Relaxed structures from a DFT study of the reaction GeH4(g) + H* → GeH3* + H2(g) (exchange with a surface group; the molecule's Ge atom gives one of its own H atoms to the leaving group, and takes the surface's) at a surface Ge atom on H-covered Ge(110)

They can include metastable forms and reference structures, such as a clean host or a free molecule. Learned potentials proposed many of the starting structures, and made any amorphous part.

A slab (Ge61H28), relaxed in r2SCAN+rVV10 with the first 24 atoms held:
89
Lattice="12.0007 0 0 0 11.3144 0 0 0 27.5" pbc="T T F"
H 0 0.889 6
H 4 0.889 6
H 8.001 0.889 6
H 2 3.354 6
H 6 3.354 6
H 10.001 3.354 6
H 0 6.546 6
H 4 6.546 6
H 8.001 6.546 6
H 2 9.011 6
H 6 9.011 6
H 10.001 9.011 6
Ge 0 0 7.257
Ge 4 0 7.257
Ge 8.001 0 7.257
Ge 2 4.243 7.257
Ge 6 4.243 7.257
Ge 10.001 4.243 7.257
Ge 0 5.657 7.257
Ge 4 5.657 7.257
Ge 8.001 5.657 7.257
Ge 2 9.9 7.257
Ge 6 9.9 7.257
Ge 10.001 9.9 7.257
Ge 0 1.415 9.237
Ge 4 1.415 9.236
Ge 8 1.415 9.237
Ge 2 2.827 9.235
Ge 6 2.827 9.235
Ge 10 2.827 9.237
Ge -0.001 7.073 9.236
Ge 4 7.073 9.235
Ge 8 7.073 9.236
Ge 2 8.485 9.237
Ge 6 8.485 9.237
Ge 10 8.485 9.236
Ge 0 0 11.229
Ge 4 0 11.228
Ge 8 0 11.229
Ge 1.999 4.242 11.225
Ge 6 4.242 11.225
Ge 10 4.242 11.229
Ge -0.001 5.658 11.229
Ge 4 5.657 11.225
Ge 8 5.658 11.228
Ge 2 9.898 11.23
Ge 5.999 9.898 11.23
Ge 10 9.899 11.229
Ge 0 1.415 13.221
Ge 4 1.416 13.22
Ge 7.999 1.415 13.221
Ge 2 2.83 13.218
Ge 6 2.83 13.217
Ge 10 2.829 13.222
Ge -0.001 7.071 13.223
Ge 4 7.066 13.221
Ge 8 7.072 13.223
Ge 2.001 8.483 13.223
Ge 5.998 8.484 13.224
Ge 10 8.485 13.222
Ge 1.997 4.254 15.193
Ge 6.003 4.254 15.192
Ge 10 4.258 15.195
Ge 0 5.642 15.196
Ge 4 5.636 15.195
Ge 8 5.641 15.195
Ge 2.001 9.915 15.195
Ge 5.998 9.916 15.195
Ge 10 9.916 15.193
Ge 0.001 11.299 15.193
Ge 3.999 11.303 15.194
Ge 7.999 11.299 15.193
H 0.001 0.881 16.447
H 4 0.887 16.446
H 7.998 0.881 16.447
H 1.988 3.345 16.436
H 6.013 3.343 16.433
H 10 3.361 16.448
H 0.002 6.537 16.45
H 3.999 6.549 16.436
H 7.997 6.537 16.449
H 2.002 9.02 16.449
H 5.997 9.021 16.449
H 10 9.021 16.447
H 4.013 3.043 18.388
H 5.25 5.172 18.703
H 2.767 5.157 18.763
Ge 4.023 4.376 19.12
H 4.061 4.132 20.621

A slab (Ge61H28), relaxed in r2SCAN+rVV10 with the first 24 atoms held:
89
Lattice="12.0007 0 0 0 11.3144 0 0 0 27.5" pbc="T T F"
H 0 0.889 6
H 4 0.889 6
H 8.001 0.889 6
H 2 3.354 6
H 6 3.354 6
H 10.001 3.354 6
H 0 6.546 6
H 4 6.546 6
H 8.001 6.546 6
H 2 9.011 6
H 6 9.011 6
H 10.001 9.011 6
Ge 0 0 7.257
Ge 4 0 7.257
Ge 8.001 0 7.257
Ge 2 4.243 7.257
Ge 6 4.243 7.257
Ge 10.001 4.243 7.257
Ge 0 5.657 7.257
Ge 4 5.657 7.257
Ge 8.001 5.657 7.257
Ge 2 9.9 7.257
Ge 6 9.9 7.257
Ge 10.001 9.9 7.257
Ge 0 1.415 9.237
Ge 4 1.415 9.236
Ge 8.001 1.415 9.236
Ge 1.999 2.827 9.236
Ge 6.001 2.826 9.234
Ge 10.001 2.827 9.236
Ge 0 7.072 9.237
Ge 4 7.073 9.234
Ge 8.001 7.073 9.236
Ge 2 8.484 9.236
Ge 6.001 8.484 9.235
Ge 10.001 8.484 9.236
Ge 0 0.001 11.229
Ge 4 0 11.228
Ge 8.001 0 11.227
Ge 2 4.241 11.229
Ge 6 4.242 11.222
Ge 10.001 4.241 11.229
Ge 0 5.657 11.229
Ge 4 5.656 11.223
Ge 8.001 5.657 11.227
Ge 2 9.899 11.228
Ge 6.001 9.899 11.226
Ge 10.001 9.898 11.229
Ge 0 1.415 13.223
Ge 4 1.415 13.22
Ge 7.999 1.414 13.221
Ge 2 2.828 13.224
Ge 6 2.829 13.215
Ge 10 2.828 13.223
Ge 0 7.071 13.222
Ge 4.001 7.07 13.214
Ge 7.999 7.068 13.222
Ge 2.001 8.483 13.221
Ge 6 8.484 13.218
Ge 10 8.483 13.222
Ge 2 4.26 15.196
Ge 5.999 4.255 15.19
Ge 9.999 4.258 15.196
Ge -0.001 5.642 15.195
Ge 4.001 5.643 15.187
Ge 7.998 5.641 15.197
Ge 2.002 9.913 15.193
Ge 5.999 9.912 15.191
Ge 9.999 9.914 15.193
Ge 0 11.296 15.194
Ge 4.001 11.298 15.192
Ge 7.998 11.297 15.192
H 0 0.876 16.448
H 4 0.883 16.444
H 7.997 0.878 16.446
H 5.994 3.34 16.429
H 10 3.362 16.449
H 7.997 6.541 16.448
H 11.999 6.538 16.449
H 4 6.558 16.427
H 2.004 9.018 16.447
H 5.999 9.014 16.443
H 9.998 9.018 16.447
H 2.005 3.366 16.451
H 5.947 5.178 18.295
H 5.893 7.614 18.774
H 3.88 6.219 19.197
Ge 5.399 6.248 19.229
H 5.882 5.978 20.647

A slab (Ge61H26), relaxed in r2SCAN+rVV10 with the first 24 atoms held:
87
Lattice="12.0007 0 0 0 11.3144 0 0 0 27.5" pbc="T T F"
H 0 0.889 6
H 4 0.889 6
H 8.001 0.889 6
H 2 3.354 6
H 6 3.354 6
H 10.001 3.354 6
H 0 6.546 6
H 4 6.546 6
H 8.001 6.546 6
H 2 9.011 6
H 6 9.011 6
H 10.001 9.011 6
Ge 0 0 7.257
Ge 4 0 7.257
Ge 8.001 0 7.257
Ge 2 4.243 7.257
Ge 6 4.243 7.257
Ge 10.001 4.243 7.257
Ge 0 5.657 7.257
Ge 4 5.657 7.257
Ge 8.001 5.657 7.257
Ge 2 9.9 7.257
Ge 6 9.9 7.257
Ge 10.001 9.9 7.257
Ge 0 1.416 9.235
Ge 4 1.415 9.237
Ge 7.999 1.416 9.235
Ge 2.002 2.829 9.236
Ge 5.998 2.829 9.237
Ge 10 2.828 9.235
Ge 0.002 7.074 9.234
Ge 4 7.07 9.244
Ge 7.999 7.072 9.235
Ge 2.001 8.484 9.236
Ge 5.999 8.483 9.235
Ge 10 8.482 9.234
Ge 2.002 4.243 11.228
Ge 5.998 4.245 11.229
Ge 10.003 4.249 11.222
Ge 0.003 5.661 11.226
Ge 4 5.663 11.249
Ge 7.999 5.66 11.228
Ge 2 9.898 11.227
Ge 6 9.895 11.227
Ge 9.998 9.895 11.225
Ge 4.001 11.311 11.227
Ge 8 11.313 11.224
Ge 11.997 11.31 11.223
Ge 4.002 1.406 13.223
Ge 8.007 1.426 13.205
Ge 11.993 1.412 13.21
Ge 1.997 2.811 13.206
Ge 5.999 2.825 13.216
Ge 10.003 2.837 13.211
Ge 8 7.07 13.224
Ge 11.999 7.071 13.222
Ge 1.995 8.491 13.226
Ge 6.005 8.49 13.228
Ge 10 8.486 13.222
Ge 3.997 7.083 13.255
Ge 8.019 0.011 15.178
Ge 2 4.239 15.17
Ge 5.988 4.255 15.187
Ge 9.998 4.257 15.19
Ge 0.003 5.633 15.187
Ge 3.988 5.646 15.234
Ge 7.993 5.636 15.193
Ge 1.996 9.924 15.194
Ge 6.03 9.937 15.185
Ge 10.004 9.923 15.19
Ge -0.001 11.31 15.189
Ge 4.008 11.294 15.202
H 8.018 0.906 16.432
H 11.995 0.897 16.439
H 1.995 3.354 16.433
H 5.991 3.363 16.444
H 10.001 3.355 16.439
H 0.004 6.53 16.44
H 7.989 6.532 16.448
H 1.968 9.026 16.445
H 9.994 9.034 16.448
H 6.089 9.052 16.441
H 4.006 0.882 16.451
Ge 3.831 6.662 17.438
H 4.421 8.061 17.552
H 2.361 6.714 17.848
H 4.568 5.733 18.403
